Relaxed surfaces of Ca3Ru2O7 (Cmc21)

Miller indices refer to the conventional cell with roughly a = 19.5 Å, b = 5.4 Å, c = 5.6 Å. A slab's termination, or an adsorbate's site, needn't be the most stable one. Unless it was free, the lattice is the bulk crystal's, which may come from another functional.

A (100) slab with N added as an adsorbate (6 Ca, 1 N, 14 O and 4 Ru atoms, net moment 5.7 μB), relaxed in RPBE with the first 14 atoms held:
25
Lattice="5.4799 0 0 0 5.6522 0 0 0 22.8556" pbc="T T F"
O 4.522 0.167 6.274
O 0.958 2.993 6.274
Ca 1.256 0.696 6.526
Ca 4.223 3.522 6.526
O 3.028 2.015 7.818
O 2.452 4.841 7.818
Ru 4.089 0.339 8.207
Ru 1.391 3.165 8.207
O 0.31 1.443 8.581
O 5.17 4.269 8.581
O 3.61 0.483 10.178
Ca 4.191 2.818 10.178
O 1.87 3.309 10.178
Ca 1.289 5.644 10.178
O 0.324 1.423 11.799
O 5.161 4.257 11.78
Ru 1.387 3.153 12.107
Ru 4.115 0.336 12.155
O 2.994 1.991 12.588
O 2.454 4.824 12.557
Ca 1.34 0.625 13.854
Ca 4.06 3.581 13.891
O 4.589 0.176 14.067
O 0.932 3.056 14.221
N 1.868 3.335 15.104

A (100) slab with N added as an adsorbate (6 Ca, 1 N, 14 O and 4 Ru atoms, net moment 7 μB), relaxed in RPBE with the first 14 atoms held:
25
Lattice="5.4799 0 0 0 5.6522 0 0 0 22.8556" pbc="T T F"
O 4.522 0.167 6.274
O 0.958 2.993 6.274
Ca 1.256 0.696 6.526
Ca 4.223 3.522 6.526
O 3.028 2.015 7.818
O 2.452 4.841 7.818
Ru 4.089 0.339 8.207
Ru 1.391 3.165 8.207
O 0.31 1.443 8.581
O 5.17 4.269 8.581
O 3.61 0.483 10.178
Ca 4.191 2.818 10.178
O 1.87 3.309 10.178
Ca 1.289 5.644 10.178
O 0.33 1.453 11.775
O 5.166 4.236 11.81
Ru 1.372 3.157 12.165
Ru 4.124 0.324 12.265
O 3.019 2.017 12.556
O 2.472 4.799 12.575
Ca 1.425 0.721 13.902
Ca 4.164 3.425 13.855
N 4.517 0.288 14.103
O 0.903 2.989 14.077
O 3.555 0.393 15.002

A (100) slab (6 Ca, 14 O and 4 Ru atoms, net moment 8 μB), relaxed in RPBE with the first 14 atoms held:
24
Lattice="5.4799 0 0 0 5.6522 0 0 0 22.8556" pbc="T T F"
O 4.522 0.167 6.274
O 0.958 2.993 6.274
Ca 1.256 0.696 6.526
Ca 4.223 3.522 6.526
O 3.028 2.015 7.818
O 2.452 4.841 7.818
Ru 4.089 0.339 8.207
Ru 1.391 3.165 8.207
O 0.31 1.443 8.581
O 5.17 4.269 8.581
O 3.61 0.483 10.178
Ca 4.191 2.818 10.178
O 1.87 3.309 10.178
Ca 1.289 5.644 10.178
O 0.311 1.445 11.773
O 5.173 4.27 11.773
Ru 4.092 0.339 12.148
Ru 1.393 3.165 12.148
O 3.031 2.015 12.537
O 2.454 4.841 12.538
Ca 1.26 0.696 13.831
Ca 4.226 3.523 13.83
O 4.526 0.167 14.081
O 0.959 2.993 14.081

A (100) slab (12 Ca, 28 O and 8 Ru atoms, net moment 16 μB), relaxed in r2SCAN:
48
Lattice="5.3738 0 0 0 5.5482 0 0 0 32.477" pbc="T T F"
O 4.423 0.183 7.525
O 0.951 2.957 7.525
Ca 1.256 0.674 7.763
Ca 4.118 3.448 7.763
O 2.976 1.986 9.062
O 2.398 4.76 9.062
Ru 4.015 0.332 9.432
Ru 1.359 3.106 9.432
O 0.308 1.415 9.795
O 5.066 4.189 9.795
O 3.554 0.454 11.355
Ca 4.112 2.769 11.383
O 1.82 3.228 11.355
Ca 1.262 5.543 11.383
O 0.273 1.449 12.943
O 5.101 4.223 12.943
Ru 4.018 0.324 13.292
Ru 1.356 3.099 13.292
O 2.956 1.965 13.632
O 2.418 4.739 13.632
Ca 1.304 0.633 15.043
Ca 4.07 3.407 15.043
O 4.407 0.205 15.242
O 0.966 2.979 15.242
O 1.721 0.205 17.235
O 3.653 2.979 17.235
Ca 3.991 0.633 17.434
Ca 1.383 3.407 17.434
O 0.269 1.965 18.845
O 5.105 4.739 18.845
Ru 1.331 0.324 19.185
Ru 4.043 3.099 19.185
O 2.96 1.449 19.534
O 2.414 4.223 19.534
O 0.867 0.454 21.122
Ca 1.425 2.769 21.094
O 4.507 3.228 21.122
Ca 3.949 5.543 21.094
O 2.995 1.415 22.682
O 2.379 4.189 22.682
Ru 1.328 0.332 23.045
Ru 4.046 3.106 23.045
O 0.289 1.986 23.415
O 5.085 4.76 23.415
Ca 3.942 0.674 24.714
Ca 1.431 3.448 24.714
O 1.736 0.183 24.952
O 3.637 2.957 24.952

A (112) slab (30 Ca, 70 O and 20 Ru atoms, net moment 36 μB), relaxed in r2SCAN with the first 44 atoms held:
120
Lattice="10.0911 0 0 -2.8617 11.7518 0 0 0 27.1711" pbc="T T F"
O -0.025 4.063 11.364
O 4.361 11.103 11.396
Ru 0.061 2.086 11.598
O 2.038 2.264 11.559
O 5.643 5.701 11.65
O 8.177 1.97 11.667
O 0.155 0.087 11.79
O -1.424 6.437 12.044
Ca 0.323 8.182 12.066
O 2.33 9.253 12.155
Ca 7.564 4.136 12.321
Ru 4.307 9.319 12.325
Ca 4.045 2.932 12.401
O 6.282 9.326 12.459
Ru -2.078 10.222 12.808
O 5.824 1.232 12.995
O 3.247 5.016 13.033
O -0.31 11.067 13.127
O 4.251 7.562 13.238
Ca 1.018 4.652 13.322
Ca 8.326 0.395 13.465
O 0.117 2.3 13.567
Ru 5.015 5.75 13.56
Ca 1.918 11.028 13.59
O 5.792 3.917 13.841
O -1.456 8.629 13.81
Ru -1.37 6.652 14.043
O 0.607 6.83 14.004
O 6.746 6.537 14.112
O 4.213 10.267 14.095
O 8.815 4.653 14.236
Ca 1.754 0.996 14.511
O 7.236 11.003 14.49
O 3.761 2.067 14.6
Ru 5.738 2.134 14.77
Ca 2.614 7.498 14.846
Ca 6.133 8.702 14.767
O 7.713 2.14 14.905
Ru -0.647 3.036 15.254
O 4.393 5.799 15.441
O 1.816 9.582 15.478
O 1.121 3.882 15.572
O 5.682 0.376 15.683
Ca -0.412 9.219 15.768
O -0.262 1.658 7.008
Ca 4.358 5.532 7.666
Ru 1.077 1.147 7.983
O 5.974 3.884 8.075
O 2.636 2.101 8.198
O 3.267 7.434 8.211
O 4.365 10.09 8.419
Ca 8.305 3.108 8.517
Ca 1.023 7.264 8.533
O 0.08 4.978 8.666
Ca 4.852 2.064 8.811
Ru 4.944 8.398 8.774
O 5.809 6.56 8.976
O 0.538 9.456 9.048
O -1.721 11.326 9.024
O 6.751 9.202 9.228
Ru -1.377 9.302 9.225
O 7.054 1.219 9.258
O -1.215 7.343 9.379
O 3.789 4.617 9.637
O -0.08 1.952 9.653
Ca 1.689 3.698 9.695
Ca 5.997 11.401 9.733
Ru 5.807 4.758 9.864
Ca 2.593 10.138 9.905
O 7.74 4.737 10.036
Ru -0.637 5.672 10.315
O 4.676 0.462 10.527
O 4.372 8.319 10.601
O 1.156 6.498 10.676
O 5.672 3.003 10.819
Ca 2.455 0.067 10.904
Ca 6.911 7.565 10.972
Ru 6.472 1.192 11.085
Ca 3.367 6.391 11.126
O -1.231 9.489 11.154
Ca 6.849 4.989 15.863
O -1.316 6.825 15.999
Ru 3.573 10.287 16.03
Ca 3.293 3.892 16.059
O -0.02 1.445 16.302
O 4.37 8.448 16.292
O -0.802 11.375 16.37
Ru 7.32 11.216 16.525
O 5.704 3.103 16.553
O 5.313 11.079 16.622
O 7.431 9.213 16.668
Ca 3.897 0.643 16.939
O 8.573 3.888 16.88
O 2.338 6.659 17.045
Ca 0.339 5.577 17.07
Ca 7.494 1.465 17.215
Ru 4.281 6.693 17.25
O 6.276 6.728 17.291
Ru 8.035 7.568 17.698
O 3.119 2.483 17.86
O -0.251 8.328 17.96
O 3.141 10.268 18.019
O 4.33 4.97 18.184
Ca 0.903 1.996 18.342
Ca 5.518 9.453 18.303
Ru 4.962 3.156 18.43
O -2.601 11.377 18.424
Ca 2.013 8.331 18.595
O 8.474 5.973 18.725
O 5.478 1.362 18.82
Ru 8.582 3.946 18.795
O 0.365 4.136 18.858
O 8.736 2.119 19.01
O 4.244 7.595 18.968
O 6.663 3.985 19.185
O 7.285 8.341 19.339
Ca -1.105 9.904 19.293
Ru 2.177 11.349 19.292
Ca 6.154 6.195 19.496
O 1.115 10.032 20.007

A (010) slab (24 Ca, 56 O and 16 Ru atoms, net moment 32 μB), relaxed in r2SCAN:
96
Lattice="5.5482 0 0 0 19.4536 0 0 0 25.2341" pbc="T T F"
O 2.025 2.107 7.655
O 1.412 7.967 7.67
O 1.412 11.487 7.67
O 2.025 17.347 7.655
O 0.454 0 8.199
Ca 2.872 0 8.508
Ru 0.474 1.895 8.637
O 2.939 5.836 8.551
Ru 2.964 7.777 8.649
Ca 0.149 9.727 8.596
Ru 2.964 11.677 8.649
O 2.939 13.618 8.551
Ru 0.474 17.559 8.637
Ca 3.343 3.659 8.722
Ca 0.606 6.016 8.722
Ca 0.606 13.438 8.722
Ca 3.343 15.795 8.722
O 3.289 9.727 8.809
O 0.176 3.834 8.944
O 0.176 15.62 8.944
O 4.219 1.592 9.571
O 4.764 7.589 9.563
O 4.764 11.865 9.563
O 4.219 17.862 9.571
O 1.372 1.558 10.327
O 1.372 17.895 10.327
O 2.08 7.612 10.361
O 2.08 11.842 10.361
O 0.494 9.727 10.866
O 2.943 3.862 10.962
O 2.943 15.592 10.962
Ca 5.475 0 11.247
Ru 3.069 1.907 11.266
Ca 0.6 3.646 11.294
Ca 3.414 6.058 11.325
Ru 0.337 7.825 11.258
Ca 2.855 9.727 11.33
Ru 0.337 11.628 11.258
Ca 3.414 13.396 11.325
Ca 0.6 15.808 11.294
Ru 3.069 17.547 11.266
O 0.226 5.851 11.541
O 0.226 13.603 11.541
O 3.197 0 11.685
O 4.748 2.21 12.294
O 4.192 8.121 12.279
O 4.192 11.333 12.279
O 4.748 17.244 12.294
O 1.974 2.21 12.94
O 1.974 17.244 12.94
O 1.418 8.121 12.955
O 1.418 11.333 12.955
O 0.423 0 13.55
O 3 5.851 13.694
O 3 13.603 13.694
Ca 3.374 3.646 13.94
Ca 0.64 6.058 13.909
Ca 0.081 9.727 13.904
Ca 0.64 13.396 13.909
Ca 3.374 15.808 13.94
Ca 2.701 0 13.987
Ru 0.295 1.907 13.968
Ru 3.111 7.825 13.976
Ru 3.111 11.628 13.976
Ru 0.295 17.547 13.968
O 0.169 3.862 14.272
O 0.169 15.592 14.272
O 3.268 9.727 14.368
O 4.146 1.558 14.908
O 4.854 7.612 14.873
O 4.854 11.842 14.873
O 4.146 17.895 14.908
O 1.445 1.592 15.664
O 1.99 7.589 15.671
O 1.99 11.865 15.671
O 1.445 17.862 15.664
O 2.95 3.834 16.29
O 2.95 15.62 16.29
O 0.514 9.727 16.425
Ca 0.569 3.659 16.512
Ca 3.38 6.016 16.513
Ca 3.38 13.438 16.513
Ca 0.569 15.795 16.512
Ru 3.249 1.895 16.597
Ru 0.19 7.777 16.585
Ca 2.923 9.727 16.638
Ru 0.19 11.677 16.585
Ru 3.249 17.559 16.597
Ca 0.098 0 16.726
O 0.165 5.836 16.683
O 0.165 13.618 16.683
O 3.228 0 17.035
O 4.799 2.107 17.579
O 4.186 7.967 17.564
O 4.186 11.487 17.564
O 4.799 17.347 17.579

A (221) slab (30 Ca, 70 O and 20 Ru atoms, net moment 34 μB), relaxed in r2SCAN with the first 43 atoms held:
120
Lattice="10.0911 0 0 -1.4309 12.2458 0 0 0 26.4936" pbc="T T F"
O 0.006 1.174 11.141
O 5.824 3.655 11.131
Ca 1.018 11.225 11.095
O -0.025 6.899 11.521
Ca 4.045 5.372 11.674
Ru -0.647 8.774 11.673
O 8.815 10.679 11.827
Ru 5.015 11.961 11.943
Ca 1.754 2.558 12.204
O 0.117 4.168 12.229
Ca 7.564 6.384 12.331
O 1.121 9.26 12.435
O 5.643 8.039 12.731
O 5.682 1.359 12.771
Ca 3.349 8.951 12.782
O 8.177 0.015 12.857
Ru 0.061 0.149 12.871
O 2.038 0.314 12.946
O 3.761 3.362 12.917
Ru 5.738 3.314 13.092
O 7.713 3.238 13.204
O 5.792 5.298 13.417
Ca 1.018 6.198 13.442
O 3.247 6.662 13.428
Ca 6.895 9.922 13.353
O 8.667 8.392 13.488
O 4.393 10.874 13.478
O -0.025 1.872 13.868
Ca 4.045 0.345 14.021
Ru 9.444 3.747 14.02
O 8.815 5.651 14.174
Ru 5.015 6.934 14.29
Ca 0.323 9.777 14.55
O -1.314 11.386 14.576
Ca 7.564 1.357 14.678
O 1.121 4.233 14.782
O 5.643 3.012 15.078
Ca 3.349 3.924 15.129
O 4.251 8.578 15.117
O 6.746 7.233 15.204
Ru 8.721 7.367 15.218
O 0.607 7.533 15.293
O 2.33 10.581 15.264
O -0.883 9.219 7.154
O 1.56 2.217 7.631
Ca 3.118 0.562 7.937
Ca 8.903 4.189 7.915
O 2.84 6.398 7.917
O 7.109 5.691 8.007
Ca 4.918 6.647 8.017
Ru -0.01 10.131 8.305
O 5.937 11.504 8.256
O 5.219 0.893 8.384
O 9.081 1.322 8.489
O 1.885 10.572 8.462
Ru 7.125 1.046 8.551
Ca 2.45 4.332 8.569
Ca 8.215 7.545 8.73
O 7.18 3.071 8.786
O -0.056 6.062 8.817
O 5.916 8.593 8.816
O 4.701 4.392 8.868
O -0.313 11.916 9.061
Ru 0.756 1.636 9.247
Ca 4.088 10.484 9.205
Ru 6.408 4.689 9.549
Ca 1.872 7.462 9.516
O 0.228 3.498 9.55
O 0.193 9.076 9.883
Ca 7.573 11.47 9.974
O 2.576 1.775 10.069
O 5.687 6.391 10.43
O 7.113 0.889 10.471
Ca 4.768 1.778 10.474
O 8.155 5.02 10.53
Ru 0.072 5.231 10.54
O 3.779 8.448 10.528
O 2.027 5.346 10.655
Ru 5.715 8.347 10.679
O 7.721 8.261 10.835
Ca 8.37 2.744 11.054
O 5.802 10.324 11.054
O 3.272 11.686 11.089
Ru 4.293 10.519 15.463
Ca 6.824 4.91 15.638
O 6.282 10.439 15.562
O 5.782 0.258 15.834
Ca 0.95 1.126 15.773
O 8.574 3.383 15.793
O 4.498 5.797 15.781
O 3.181 1.59 15.969
Ca 2.625 7.281 16.143
O 8.608 9.083 16.223
Ru 7.975 10.996 16.376
O 8.788 0.622 16.541
Ru 5.079 1.913 16.738
Ca 0.363 4.775 16.909
O 8.891 6.368 16.896
Ca 6.188 8.593 17.127
O -0.327 11.386 17.108
Ca 1.911 11.416 17.298
O 4.275 3.579 17.442
Ru 8.71 2.477 17.509
O 2.372 5.408 17.505
O 4.132 10.186 17.517
O 6.837 2.156 17.626
O 0.574 2.527 17.605
Ca 5.475 12.056 17.89
Ru 4.275 5.45 17.974
O 7.224 10.548 18.107
O 4.446 0.901 18.262
Ca 2.667 2.416 18.292
O 8.645 4.203 18.415
Ru 7.747 5.92 18.397
O 4.173 7.38 18.352
Ca -0.885 9.32 18.396
Ru 3.14 8.874 18.481
O 6.012 5.402 18.686
O 7.582 7.737 18.739
O 1.48 9.503 18.725

A (111) slab (18 Ca, 42 O and 12 Ru atoms, net moment 24 μB), relaxed in r2SCAN with the first 26 atoms held:
72
Lattice="7.724 0 0 1.8694 9.9164 0 0 0 26.2698" pbc="T T F"
O 2.958 9.718 11.187
O 5.705 0.499 11.296
O 3.589 4.084 11.665
Ca 3.606 1.813 11.822
Ca 7.52 1.823 11.77
O 5.339 6.344 12.077
O 6.924 3.978 12.2
Ru 3.401 5.918 12.401
Ru 7.282 5.922 12.382
O 7.684 7.856 12.511
O 1.472 5.504 12.68
O 5.339 9.42 12.687
Ru 3.401 9.689 13.149
Ru 7.282 9.693 13.13
O 1.72 1.75 13.17
O 3.165 7.724 13.178
O 7.327 0.049 13.565
O 5.054 1.644 13.704
Ca 5.651 3.799 14.13
Ca 1.737 3.789 14.182
O 3.836 5.203 14.197
O 6.943 5.89 14.363
Ca 5.227 7.487 14.372
Ca 8.967 7.463 14.495
O 6.943 8.966 14.974
O 3.836 9.665 15.082
O 1.627 1.274 7.566
Ca 7.448 2.529 8.109
Ca 3.263 2.561 8.322
O 1.368 6.875 8.357
O 7.318 4.66 8.484
O 3.188 4.71 8.651
Ru 3.281 6.621 8.743
O 3.578 8.528 8.705
Ru 7.24 6.536 8.756
O 7.194 0.312 8.913
O 5.283 6.422 9.009
O 5.39 2.418 9.154
O 6.959 8.469 9.228
Ru 1.414 0.462 9.259
Ru 5.321 0.444 9.395
O 3.338 0.707 9.781
O 1.177 2.38 9.93
Ca 5.405 4.507 10.205
Ca 1.595 4.546 10.334
O 7.804 6.183 10.537
Ca 8.989 8.275 10.542
O 2.974 6.715 10.641
Ca 5.048 8.245 10.619
Ca 3.733 1.074 15.544
Ca 7.628 1.014 15.577
O 7.541 3.292 15.63
O 1.596 5.553 15.89
O 3.266 3.229 15.959
Ru 3.557 5.184 16.178
Ru 7.397 5.237 16.27
O 3.9 7.14 16.269
O 9.32 8.704 16.495
O 5.479 4.893 16.574
O 5.684 1.024 16.925
Ru 7.335 9.011 16.894
Ru 3.522 9.028 17.035
O 7.195 7.073 17.208
O 1.392 0.988 17.393
O 5.457 9.144 17.436
Ca 6.089 3.078 17.62
Ca 1.83 3.204 17.694
Ca 1.653 6.67 17.993
O 7.787 4.53 18.119
O 3.306 5.045 18.146
Ca 5.098 6.765 18.147
O 3.259 8.148 18.674

A (001) slab (12 Ca, 28 O and 8 Ru atoms, net moment 16 μB), relaxed in r2SCAN with the first 20 atoms held:
48
Lattice="5.3738 0 0 -2.6869 9.7268 0 0 0 25.5948" pbc="T T F"
Ca 4.118 0 11.093
O 0.964 3.865 11.305
O 3.651 5.862 11.305
Ru 1.357 1.922 11.423
Ru -1.33 7.804 11.423
O 1.816 0 11.539
Ca 4.068 3.665 11.732
Ca 1.381 6.062 11.732
O -0.279 1.568 12.537
O 2.408 8.159 12.537
O 2.42 2.274 13.058
O -0.267 7.453 13.058
Ca 1.256 0 13.867
O -0.964 3.865 14.079
O 1.723 5.862 14.079
Ru 4.017 1.922 14.197
Ru 1.33 7.804 14.197
O 3.558 0 14.313
Ca 1.306 3.665 14.506
Ca -1.381 6.062 14.506
O 2.328 2.072 7.678
O -0.359 7.655 7.678
Ca 1.383 0 8.449
O 3.694 0 8.669
Ru 3.851 1.988 8.706
O 4.278 3.853 8.705
O 1.591 5.874 8.705
Ru 1.164 7.738 8.706
Ca 1.207 3.678 8.934
Ca -1.48 6.049 8.934
O 0.254 1.606 9.708
O 2.941 8.121 9.708
O 3.042 2.14 10.434
O 0.355 7.587 10.434
O 0.304 1.566 15.232
O 2.991 8.161 15.232
O 2.917 2.182 15.884
O 0.23 7.545 15.884
Ca 4.016 0 16.711
O 0.963 3.899 16.805
O 3.65 5.828 16.805
Ru 1.185 1.847 16.949
Ru -1.502 7.88 16.949
Ca 4.105 3.672 17.055
Ca 1.418 6.055 17.055
O 1.782 0 17.201
O -0.333 1.747 17.971
O 2.354 7.98 17.971

A (112) slab (30 Ca, 70 O and 20 Ru atoms, net moment 38 μB), relaxed in r2SCAN with the first 43 atoms held:
120
Lattice="10.0911 0 0 -2.8617 11.7518 0 0 0 27.4136" pbc="T T F"
O 5.792 6.536 11.642
O -1.456 11.249 11.61
Ru -1.37 9.272 11.844
O 0.607 9.45 11.805
O 7.074 1.135 11.896
O 6.746 9.156 11.913
O -1.276 7.273 12.036
O 0.006 1.871 12.29
Ca 1.754 3.616 12.312
O 3.761 4.687 12.401
Ru 5.738 4.753 12.571
Ca 2.614 10.118 12.647
Ca 6.133 11.322 12.567
O 7.713 4.76 12.705
Ru -0.647 5.655 13.054
O 4.393 8.418 13.241
O 4.678 0.45 13.279
O 1.121 6.501 13.373
O 5.682 2.995 13.484
Ca 2.449 0.086 13.568
Ca 6.895 7.581 13.711
Ru 6.446 1.184 13.806
Ca 3.349 6.462 13.836
O -1.314 9.486 13.813
O -0.025 4.063 14.056
O 4.361 11.103 14.087
Ru 0.061 2.086 14.289
O 2.038 2.264 14.25
O 5.643 5.701 14.341
O 8.177 1.97 14.358
O 0.155 0.087 14.482
O -1.424 6.437 14.735
Ca 0.323 8.182 14.757
O 2.33 9.253 14.846
Ca 7.564 4.136 15.013
Ru 4.307 9.319 15.016
Ca 4.045 2.932 15.092
O 6.282 9.326 15.151
Ru -2.078 10.222 15.499
O 5.824 1.232 15.687
O 3.247 5.016 15.724
O -0.31 11.067 15.818
O 4.251 7.562 15.929
O 4.462 8.114 7.015
Ca 5.863 0.987 7.844
Ru 5.861 7.345 7.752
O 7.77 7.464 7.813
O 4.822 2.962 8.258
O 4.546 11.094 8.324
Ru -0.575 8.036 8.511
O 0.082 6.313 8.613
Ca 2.537 2.622 8.783
O 5.769 5.7 8.795
Ca 6.825 10.413 8.829
O 1.515 0.361 8.903
O 1.077 8.921 8.852
Ca 3.389 9.152 8.88
Ru 6.434 3.82 8.982
O 7.242 1.983 9.235
O 5.684 8.474 9.424
Ru 0.13 4.647 9.452
O 8.16 4.581 9.46
O 2.093 4.667 9.507
O 0.213 2.698 9.626
O 5.186 0.107 9.798
O -1.473 9.145 9.812
Ca 0.295 10.827 9.929
Ru 7.207 0.179 10.102
Ca 4.01 5.51 10.229
Ca 7.502 6.682 10.196
O 9.161 0.193 10.331
Ru 0.81 1.073 10.576
O 3.283 7.631 10.739
O 5.763 3.768 10.813
O 2.603 1.868 10.932
Ca 1.053 7.298 11.034
O 4.218 10.187 11.006
Ca 8.339 2.973 11.222
Ru 5.017 8.377 11.336
Ca 4.818 1.817 11.394
O 0.185 4.962 11.369
Ca 1.028 4.628 16.015
Ca 8.296 0.434 16.109
O 0.155 2.303 16.249
Ru 5.008 5.752 16.258
Ca 1.87 11.028 16.32
O 5.773 3.918 16.515
O -1.428 8.631 16.531
O 0.648 6.802 16.726
O 6.773 6.526 16.834
Ru -1.326 6.668 16.774
O 4.22 10.334 16.765
O 8.851 4.666 16.967
O 7.144 11.061 17.123
O 3.751 2.058 17.217
Ca 1.773 1.006 17.264
Ru 5.71 2.119 17.463
O 7.697 2.153 17.514
Ca 2.713 7.486 17.546
Ca 6.091 8.615 17.541
Ru -0.642 3.001 17.968
O 4.423 5.801 18.098
O 1.801 9.526 18.125
O 1.211 3.908 18.3
O 5.716 0.404 18.418
Ca 3.479 3.828 18.518
Ca 6.841 4.88 18.507
Ca -0.479 9.189 18.533
Ru 3.59 10.297 18.601
O -1.264 6.894 18.7
O 4.203 8.598 18.93
O -0.16 1.44 18.98
Ru 7.209 11.152 19.044
O -1.011 11.339 19.051
O 5.587 3.049 19.168
O 7.368 9.343 19.312
O 5.241 11.189 19.283
Ca -0.048 5.284 19.483
O 8.539 3.759 19.637
Ca 7.506 1.634 19.7

A (110) slab (12 Ca, 28 O and 8 Ru atoms, net moment 16 μB), relaxed in r2SCAN:
48
Lattice="5.5482 0 0 0 10.0911 0 0 0 26.0765" pbc="T T F"
O 2.133 5.987 7.653
O 0.166 4.01 8.342
Ca 3.406 4.28 8.271
Ru 0.538 5.835 8.651
O 0.444 7.783 8.757
O 2.061 9.923 8.831
Ca 2.942 7.7 9.039
Ru 0.51 9.463 9.742
O 4.21 5.859 9.761
Ca 3.363 1.022 10.25
O 2.942 3.272 10.208
O 1.376 5.675 10.389
O 0.168 1.144 10.523
Ca 0.589 3.369 10.586
O 4.237 8.887 10.609
Ru 3.079 5.038 11.228
O 1.375 8.629 11.261
Ca 5.445 6.903 11.649
O 4.687 4.337 12.112
O 3.186 6.747 12.231
Ru 3.072 8.734 12.294
O 2.899 0.628 12.398
O 1.898 4.193 12.608
Ca 0.567 0.328 12.701
Ca 3.341 2.609 13.376
O 4.672 8.834 13.468
O 0.125 2.309 13.679
Ru 0.298 4.294 13.783
O 0.412 6.281 13.845
O 1.913 8.691 13.965
Ca 2.671 6.125 14.427
O 4.149 4.399 14.816
Ru 0.305 7.989 14.848
O 1.463 4.141 15.467
Ca 3.363 9.659 15.49
O 2.943 1.793 15.553
O 4.151 7.353 15.687
Ca 0.589 1.915 15.827
O 0.168 9.756 15.868
Ru 3.284 3.565 16.334
O 1.435 7.169 16.316
Ca 0.168 5.328 17.037
O 4.835 3.104 17.246
O 3.218 5.245 17.319
Ru 3.313 7.192 17.426
O 2.94 9.018 17.734
Ca 0.632 8.748 17.805
O 4.907 7.041 18.423

A (511) slab (24 Ca, 56 O and 16 Ru atoms, net moment 32 μB), relaxed in r2SCAN with the first 38 atoms held:
96
Lattice="7.724 0 0 1.6228 13.7016 0 0 0 25.6801" pbc="T T F"
O 5.092 7.452 10.96
Ca 4.98 4.911 11.296
Ca 0.997 4.822 11.385
O 5.211 1.475 11.53
Ru 3.297 1.988 11.513
Ru 7.14 1.974 11.527
O 1.354 2.507 11.492
Ru 3.154 7.422 11.494
Ru 7.036 7.436 11.48
Ca 1.419 9.893 11.478
Ca 5.229 9.855 11.516
Ca 7.098 12.916 11.834
Ca 3.288 12.954 11.796
O 1.225 7.422 11.993
O 7.574 0.385 12.628
O 6.697 5.811 12.615
O 3.343 9.058 12.604
O 5.212 11.834 12.64
O 3.699 3.528 12.69
O 6.677 8.674 12.99
O 8.546 11.451 13.027
O 2.958 0.866 13.146
O 3.589 6.333 13.092
O 6.903 3.05 13.172
O 1.354 4.734 13.701
Ca 1.241 2.192 14.036
Ca 4.982 2.104 14.125
Ru 3.297 4.717 14.22
Ru 7.14 4.703 14.235
Ca 5.404 7.174 14.218
O 6.962 13.49 14.232
Ca 1.49 7.136 14.256
O 3.095 12.458 14.271
Ru 5.024 12.957 14.267
Ru 8.905 12.971 14.253
Ca 7.273 10.235 14.536
Ca 3.36 10.197 14.574
O 5.211 4.703 14.734
O 6.752 3.151 7.745
O 6.734 8.423 7.749
O 2.854 6.365 7.814
O 3.109 11.905 7.898
O 6.766 13.612 7.94
O 8.843 10.115 8.278
Ca 8.6 12.636 8.525
Ca 1.039 7.589 8.56
Ca 4.778 7.562 8.649
O 1.255 4.22 8.83
Ru 6.979 4.563 8.831
Ru 6.918 9.946 8.801
Ru 2.961 10.321 8.834
Ca 5.16 12.522 8.839
Ru 3.126 4.866 8.856
O 5.101 5.265 8.85
Ca 5.359 1.782 8.972
O 4.954 10.021 9.115
Ca 1.423 2.006 9.181
O 3.555 3.08 9.769
O 2.741 8.495 9.822
O 7.351 0.822 9.894
O 7.469 6.26 9.91
O 7.088 11.574 9.956
O 2.902 0.493 10.27
O 7.428 8.995 10.389
O 6.725 3.646 10.517
O 3.043 11.187 10.521
O 2.915 5.67 10.566
O 5.436 11.311 15.241
O 7.752 0.857 15.338
O 2.892 3.062 15.314
O 7.353 6.354 15.333
O 1.435 9.142 15.25
O 2.901 5.954 15.771
O 4.912 8.744 15.856
O 8.636 11.825 15.931
O 3.161 0.319 15.964
O 7.486 3.657 15.996
O 5.336 1.937 16.465
Ca 6.9 13.161 16.778
Ru 7.314 1.813 16.92
Ru 3.354 2.046 16.936
Ca 1.685 4.385 16.864
Ru 1.306 10.061 16.939
Ca 5.385 4.524 17.001
Ru 5.168 10.481 16.965
O 3.179 10.682 16.984
Ca 2.956 13.012 16.965
O 7.053 9.915 17.092
Ca 7.023 7.658 17.188
Ca 3.586 7.541 17.266
O 1.443 1.988 17.488
O 7.084 0.295 17.935
O 3.549 3.591 17.945
O 5.381 6.495 17.878
O 1.503 8.476 17.886
O 5.26 12.012 17.955
